Relaxed structures from a DFT study of SiH3(NMe2) adsorbed on Si0.5Ge0.5(100)-(2×1), with one H on each dimer atom

They can include metastable forms and reference structures, such as a clean host or a free molecule. Learned potentials proposed many of the starting structures, and made any amorphous part.

A slab (C2Ge28H33NSi29), relaxed in r2SCAN+rVV10 with the first 32 atoms held:
93
Lattice="11.0667 0 0 0 11.0667 0 0 0 32" pbc="T T F"
H 3.598 0.842 5.015
H 9.121 0.841 5.006
H 4.704 1.916 5.021
H 10.257 1.954 5.036
H 0.807 3.582 5.037
H 6.372 3.599 5.017
H 1.93 4.685 5.029
H 7.483 4.721 5.046
H 9.133 6.326 5.044
H 3.584 6.371 5
H 4.724 7.489 5.036
H 10.237 7.505 5.044
H 0.831 9.102 5.049
H 6.342 9.119 5.042
H 1.928 10.234 5.017
H 7.467 10.225 5.018
Ge 2.767 0 5.959
Ge 8.3 0 5.959
Si 0 2.767 5.959
Ge 5.533 2.767 5.959
Ge 2.767 5.533 5.959
Si 8.3 5.533 5.959
Si 0 8.3 5.959
Si 5.533 8.3 5.959
Si 1.383 1.383 7.343
Ge 6.917 1.383 7.343
Si 4.15 4.15 7.343
Ge 9.683 4.15 7.343
Si 1.383 6.917 7.343
Si 6.917 6.917 7.343
Ge 4.15 9.683 7.343
Ge 9.683 9.683 7.343
Si 2.725 2.806 8.675
Si 0.05 5.513 8.703
Ge 5.534 5.533 8.721
Ge 2.753 8.278 8.741
Si 8.258 8.304 8.689
Si 5.55 11.047 8.714
Ge 11.063 0.046 8.761
Ge 8.332 2.74 8.787
Ge 4.119 1.384 9.984
Ge 9.665 6.901 9.986
Si 1.367 4.127 10.135
Si 6.932 4.161 10.06
Si 1.394 9.701 10.055
Si 9.713 1.398 10.231
Ge 4.162 6.919 10.22
Ge 6.909 9.67 10.171
Ge 5.538 2.771 11.368
Si 8.28 5.542 11.354
Ge 11.05 8.328 11.364
Si 2.768 11.057 11.352
Si 0.035 2.764 11.581
Ge 2.729 5.49 11.614
Si 5.539 8.307 11.636
Ge 8.34 11.062 11.644
Si 1.46 1.286 12.819
Si 6.989 6.839 12.838
Si 4.083 9.775 12.83
Ge 6.828 1.437 12.945
Ge 4.226 4.075 12.945
Ge 9.631 4.239 12.851
Ge 1.284 6.984 12.923
Si 9.782 9.612 12.918
Si 4.988 0.453 14.112
Ge 3.257 2.177 14.145
Si 6.062 5.082 14.11
Si 10.522 6.052 14.134
Ge 8.797 7.783 14.113
Ge 2.272 8.87 14.116
Si 0.521 10.585 14.067
Ge 7.773 3.331 14.159
H 8.362 0.111 15.334
H 5.321 0.023 15.501
H 5.72 5.497 15.503
H 10.861 5.656 15.533
H 8.359 8.158 15.535
H 0.203 10.998 15.465
H 2.827 2.518 15.581
H 8.186 3.015 15.606
H 2.672 8.533 15.563
Si 8.44 0.339 16.817
H 9.618 1.209 17.056
H 7.176 1.01 17.212
H 9.999 8.455 17.344
H 7.405 8.261 17.595
N 8.608 10.003 17.783
H 10.703 10.028 17.755
C 9.883 9.345 17.98
H 6.542 9.746 18.028
C 7.471 9.193 18.173
H 9.986 9.023 19.023
H 7.543 8.921 19.233

A slab (C2Ge28H33NSi29), relaxed in r2SCAN+rVV10 with the first 32 atoms held:
93
Lattice="11.0667 0 0 0 11.0667 0 0 0 32" pbc="T T F"
H 3.598 0.842 5.015
H 9.121 0.841 5.006
H 4.704 1.916 5.021
H 10.257 1.954 5.036
H 0.807 3.582 5.037
H 6.372 3.599 5.017
H 1.93 4.685 5.029
H 7.483 4.721 5.046
H 9.133 6.326 5.044
H 3.584 6.371 5
H 4.724 7.489 5.036
H 10.237 7.505 5.044
H 0.831 9.102 5.049
H 6.342 9.119 5.042
H 1.928 10.234 5.017
H 7.467 10.225 5.018
Ge 2.767 0 5.959
Ge 8.3 0 5.959
Si 0 2.767 5.959
Ge 5.533 2.767 5.959
Ge 2.767 5.533 5.959
Si 8.3 5.533 5.959
Si 0 8.3 5.959
Si 5.533 8.3 5.959
Si 1.383 1.383 7.343
Ge 6.917 1.383 7.343
Si 4.15 4.15 7.343
Ge 9.683 4.15 7.343
Si 1.383 6.917 7.343
Si 6.917 6.917 7.343
Ge 4.15 9.683 7.343
Ge 9.683 9.683 7.343
Si 2.724 2.807 8.675
Si 0.05 5.513 8.703
Ge 5.533 5.533 8.721
Ge 2.754 8.277 8.741
Si 8.259 8.303 8.689
Si 5.55 11.046 8.714
Ge 11.064 0.045 8.76
Ge 8.333 2.74 8.786
Ge 4.119 1.384 9.983
Ge 9.667 6.9 9.987
Si 1.367 4.129 10.136
Si 6.934 4.162 10.059
Si 1.394 9.699 10.055
Si 9.715 1.398 10.229
Ge 4.16 6.917 10.222
Ge 6.907 9.667 10.169
Ge 5.535 2.775 11.363
Si 8.281 5.543 11.355
Ge 11.056 8.322 11.366
Si 2.768 11.055 11.35
Si 0.036 2.765 11.581
Ge 2.726 5.492 11.62
Si 5.537 8.304 11.637
Ge 8.342 11.059 11.636
Si 1.458 1.284 12.816
Si 6.989 6.838 12.838
Si 4.081 9.774 12.831
Ge 6.83 1.439 12.93
Ge 4.222 4.073 12.947
Ge 9.631 4.238 12.853
Ge 1.288 6.986 12.938
Si 9.782 9.607 12.912
Si 4.997 0.452 14.104
Ge 3.262 2.168 14.134
Si 6.061 5.077 14.103
Si 10.518 6.053 14.135
Ge 8.794 7.784 14.119
Ge 2.269 8.88 14.124
Si 0.511 10.592 14.071
Ge 7.773 3.326 14.161
H 2.656 5.469 15.331
H 5.345 0.038 15.496
H 5.71 5.5 15.489
H 10.837 5.654 15.538
H 8.366 8.152 15.548
H 0.169 11.007 15.464
H 2.826 2.49 15.571
H 8.178 2.987 15.606
H 2.682 8.556 15.568
Si 2.447 5.368 16.815
H 1.565 4.197 17.044
H 1.794 6.632 17.241
H 5.391 3.777 17.252
H 5.606 6.367 17.565
H 3.824 3.073 17.688
N 3.862 5.168 17.757
C 4.517 3.885 17.912
H 4.134 7.225 18.05
C 4.685 6.29 18.16
H 4.865 3.759 18.944
H 4.978 6.189 19.212

A slab (C2Ge28H33NSi29), relaxed in r2SCAN+rVV10 with the first 32 atoms held:
93
Lattice="11.0667 0 0 0 11.0667 0 0 0 32" pbc="T T F"
H 3.598 0.842 5.015
H 9.121 0.841 5.006
H 4.704 1.916 5.021
H 10.257 1.954 5.036
H 0.807 3.582 5.037
H 6.372 3.599 5.017
H 1.93 4.685 5.029
H 7.483 4.721 5.046
H 9.133 6.326 5.044
H 3.584 6.371 5
H 4.724 7.489 5.036
H 10.237 7.505 5.044
H 0.831 9.102 5.049
H 6.342 9.119 5.042
H 1.928 10.234 5.017
H 7.467 10.225 5.018
Ge 2.767 0 5.959
Ge 8.3 0 5.959
Si 0 2.767 5.959
Ge 5.533 2.767 5.959
Ge 2.767 5.533 5.959
Si 8.3 5.533 5.959
Si 0 8.3 5.959
Si 5.533 8.3 5.959
Si 1.383 1.383 7.343
Ge 6.917 1.383 7.343
Si 4.15 4.15 7.343
Ge 9.683 4.15 7.343
Si 1.383 6.917 7.343
Si 6.917 6.917 7.343
Ge 4.15 9.683 7.343
Ge 9.683 9.683 7.343
Si 2.725 2.806 8.675
Si 0.05 5.513 8.702
Ge 5.534 5.533 8.72
Ge 2.754 8.278 8.742
Si 8.258 8.304 8.689
Si 5.55 11.047 8.715
Ge 11.064 0.045 8.76
Ge 8.333 2.739 8.787
Ge 4.12 1.384 9.986
Ge 9.666 6.901 9.985
Si 1.368 4.128 10.134
Si 6.933 4.161 10.058
Si 1.395 9.701 10.056
Si 9.713 1.394 10.23
Ge 4.164 6.92 10.221
Ge 6.906 9.668 10.171
Ge 5.54 2.772 11.368
Si 8.28 5.542 11.351
Ge 11.05 8.327 11.363
Si 2.77 11.056 11.354
Si 0.036 2.762 11.575
Ge 2.731 5.492 11.613
Si 5.538 8.306 11.642
Ge 8.338 11.058 11.643
Si 1.458 1.287 12.816
Ge 9.632 4.235 12.842
Si 6.99 6.835 12.839
Si 4.081 9.776 12.84
Ge 6.83 1.438 12.945
Ge 4.227 4.076 12.945
Ge 1.288 6.987 12.922
Si 9.777 9.606 12.917
Si 4.988 0.461 14.113
Ge 3.253 2.18 14.142
Si 6.066 5.077 14.111
Si 10.53 6.042 14.125
Ge 8.805 7.768 14.112
Ge 2.263 8.877 14.124
Si 0.507 10.592 14.064
Ge 7.781 3.329 14.159
H 8.197 11.009 15.332
H 5.319 0.045 15.509
H 5.724 5.492 15.504
H 10.866 5.646 15.525
H 8.374 8.11 15.544
H 0.161 11.015 15.451
H 2.822 2.521 15.579
H 8.206 3.008 15.601
H 2.658 8.538 15.571
Si 8.001 10.913 16.818
H 7.134 9.733 17.061
H 7.338 1.104 17.243
H 10.957 9.344 17.243
H 0.092 0.874 17.517
H 9.399 8.636 17.704
N 9.426 10.731 17.749
C 10.09 9.454 17.911
H 9.689 1.727 18.018
C 10.248 0.796 18.127
H 10.45 9.342 18.941
H 10.558 0.708 19.176

A slab (C2Ge28H33NSi29), relaxed in r2SCAN+rVV10 with the first 32 atoms held:
93
Lattice="11.0667 0 0 0 11.0667 0 0 0 32" pbc="T T F"
H 3.598 0.842 5.015
H 9.121 0.841 5.006
H 4.704 1.916 5.021
H 10.257 1.954 5.036
H 0.807 3.582 5.037
H 6.372 3.599 5.017
H 1.93 4.685 5.029
H 7.483 4.721 5.046
H 9.133 6.326 5.044
H 3.584 6.371 5
H 4.724 7.489 5.036
H 10.237 7.505 5.044
H 0.831 9.102 5.049
H 6.342 9.119 5.042
H 1.928 10.234 5.017
H 7.467 10.225 5.018
Ge 2.767 0 5.959
Ge 8.3 0 5.959
Si 0 2.767 5.959
Ge 5.533 2.767 5.959
Ge 2.767 5.533 5.959
Si 8.3 5.533 5.959
Si 0 8.3 5.959
Si 5.533 8.3 5.959
Si 1.383 1.383 7.343
Ge 6.917 1.383 7.343
Si 4.15 4.15 7.343
Ge 9.683 4.15 7.343
Si 1.383 6.917 7.343
Si 6.917 6.917 7.343
Ge 4.15 9.683 7.343
Ge 9.683 9.683 7.343
Si 2.724 2.807 8.675
Si 0.05 5.512 8.703
Ge 5.532 5.534 8.72
Ge 2.753 8.278 8.742
Si 8.258 8.304 8.688
Si 5.549 11.048 8.715
Ge 11.064 0.046 8.76
Ge 8.332 2.741 8.786
Ge 4.118 1.386 9.986
Ge 9.665 6.901 9.985
Si 1.368 4.127 10.136
Si 6.931 4.162 10.058
Si 1.394 9.702 10.055
Si 9.714 1.399 10.229
Ge 4.16 6.917 10.222
Ge 6.906 9.667 10.169
Ge 5.532 2.779 11.368
Si 8.277 5.544 11.352
Ge 11.053 8.324 11.361
Si 2.767 11.058 11.354
Si 0.036 2.764 11.58
Ge 2.728 5.489 11.62
Si 5.535 8.305 11.637
Ge 8.339 11.061 11.636
Si 1.458 1.286 12.822
Ge 9.627 4.237 12.845
Si 6.986 6.838 12.838
Si 4.08 9.775 12.832
Ge 6.827 1.439 12.932
Ge 1.283 6.983 12.928
Si 9.78 9.61 12.909
Ge 4.225 4.078 12.957
Si 4.994 0.453 14.108
Ge 3.26 2.173 14.144
Si 6.067 5.08 14.115
Si 10.512 6.054 14.121
Ge 8.792 7.787 14.113
Ge 2.264 8.873 14.114
Si 0.51 10.59 14.071
Ge 7.776 3.325 14.16
H 2.668 5.443 15.355
H 5.343 0.036 15.499
H 5.738 5.505 15.507
H 10.827 5.649 15.52
H 8.37 8.152 15.546
H 0.167 10.999 15.466
H 2.83 2.497 15.585
H 8.189 2.986 15.602
H 2.669 8.531 15.555
Si 2.556 5.19 16.831
H 1.398 4.283 17.023
H 3.827 4.549 17.253
H 0.894 8.069 17.288
H 3.476 8.348 17.647
H 0.225 6.485 17.723
N 2.317 6.573 17.812
C 1.017 7.199 17.951
H 4.363 6.892 18.128
C 3.414 7.42 18.233
H 0.873 7.546 18.982
H 3.295 7.701 19.286
